Relaxed surfaces of Zr3NbC2N2 (R-3m)

Miller indices refer to the conventional cell with roughly a = 3.3 Å, c = 31.8 Å. A slab's termination, or an adsorbate's site, needn't be the most stable one. Unless it was free, the lattice is the bulk crystal's, which may come from another functional.

A (01-18) slab with H added as an adsorbate (C16HN16Nb8Zr24), relaxed in r2SCAN with the first 32 atoms held:
65
Lattice="6.4952 0 0 0 12.982 0 0 0 21.9587" pbc="T T F"
C 1.624 1.666 6.277
C 4.871 1.666 6.277
C 1.624 4.82 6.268
C 4.871 4.82 6.268
N 1.624 8.152 6.3
N 4.871 8.152 6.3
N 1.624 11.295 6.272
N 4.871 11.295 6.272
Zr 0 0.07 6.381
Zr 3.248 0.07 6.381
Zr 0 6.411 6.361
Zr 3.248 6.411 6.361
Zr 0 9.737 6.387
Zr 3.248 9.737 6.387
Nb 0 3.226 6.479
Nb 3.248 3.226 6.479
C 0 3.199 8.522
C 3.248 3.199 8.522
N 0 6.484 8.478
N 3.248 6.484 8.478
N 0 9.736 8.464
N 3.248 9.736 8.464
C 0 0.034 8.552
C 3.248 0.034 8.552
Nb 1.624 1.597 8.646
Nb 4.871 1.597 8.646
Zr 1.624 4.845 8.624
Zr 4.871 4.845 8.624
Zr 1.624 8.089 8.644
Zr 4.871 8.089 8.644
Zr 1.624 11.413 8.651
Zr 4.871 11.413 8.651
Nb 0 0.02 10.813
Nb 3.247 0.02 10.813
Zr 0.017 3.205 10.829
Zr 3.23 3.205 10.829
Zr 0.019 6.473 10.835
Zr 3.229 6.473 10.835
Zr 0 9.737 10.833
Zr 3.247 9.737 10.833
C 1.624 1.577 10.91
C 4.871 1.582 10.904
C 1.624 11.389 10.936
C 4.871 11.39 10.934
N 1.624 4.867 10.956
N 4.871 4.86 10.997
N 1.624 8.097 10.974
N 4.871 8.096 10.971
Nb 1.624 11.358 12.975
Nb 4.871 11.361 12.975
Zr 1.624 1.54 13.088
Zr 4.871 1.545 13.074
Zr 4.871 4.857 13.091
N 3.259 6.446 13.117
N 6.484 6.446 13.117
Zr 1.624 8.168 13.106
Zr 4.871 8.173 13.093
N 3.255 3.286 13.16
N 6.488 3.286 13.16
C 0.001 9.768 13.183
C 3.246 9.768 13.183
C -0.001 12.926 13.167
C 3.248 12.926 13.167
Zr 1.624 4.844 13.312
H 1.624 4.98 15.241

A (01-18) slab with H added as an adsorbate (C16HN16Nb8Zr24), relaxed in r2SCAN with the first 32 atoms held:
65
Lattice="6.4952 0 0 0 12.982 0 0 0 21.9587" pbc="T T F"
C 1.624 1.666 6.277
C 4.871 1.666 6.277
C 1.624 4.82 6.268
C 4.871 4.82 6.268
N 1.624 8.152 6.3
N 4.871 8.152 6.3
N 1.624 11.295 6.272
N 4.871 11.295 6.272
Zr 0 0.07 6.381
Zr 3.248 0.07 6.381
Zr 0 6.411 6.361
Zr 3.248 6.411 6.361
Zr 0 9.737 6.387
Zr 3.248 9.737 6.387
Nb 0 3.226 6.479
Nb 3.248 3.226 6.479
C 0 3.199 8.522
C 3.248 3.199 8.522
N 0 6.484 8.478
N 3.248 6.484 8.478
N 0 9.736 8.464
N 3.248 9.736 8.464
C 0 0.034 8.552
C 3.248 0.034 8.552
Nb 1.624 1.597 8.646
Nb 4.871 1.597 8.646
Zr 1.624 4.845 8.624
Zr 4.871 4.845 8.624
Zr 1.624 8.089 8.644
Zr 4.871 8.089 8.644
Zr 1.624 11.413 8.651
Zr 4.871 11.413 8.651
Nb 0 0.012 10.811
Nb 3.248 0.016 10.807
Zr 0 3.188 10.836
Zr 3.248 3.212 10.838
Zr 0 6.485 10.843
Zr 3.248 6.462 10.847
Zr 0 9.743 10.828
Zr 3.248 9.739 10.829
C 1.628 1.576 10.9
C 4.867 1.576 10.9
C 1.624 11.39 10.934
C 4.871 11.39 10.934
N 1.624 4.863 11.042
N 4.871 4.863 11.042
N 1.629 8.098 10.964
N 4.866 8.098 10.964
N 0 6.536 13.013
Nb 1.626 11.359 12.973
Nb 4.869 11.359 12.973
Zr 1.62 1.537 13.071
Zr 4.876 1.537 13.071
N 0 3.192 13.051
Zr 1.621 8.178 13.089
Zr 4.874 8.178 13.089
N 3.248 3.298 13.223
Zr 1.571 4.849 13.226
Zr 4.925 4.849 13.226
N 3.248 6.431 13.192
C 0 9.769 13.184
C 3.248 9.776 13.173
C 0 12.923 13.164
C 3.248 12.916 13.164
H 0 4.892 14.784
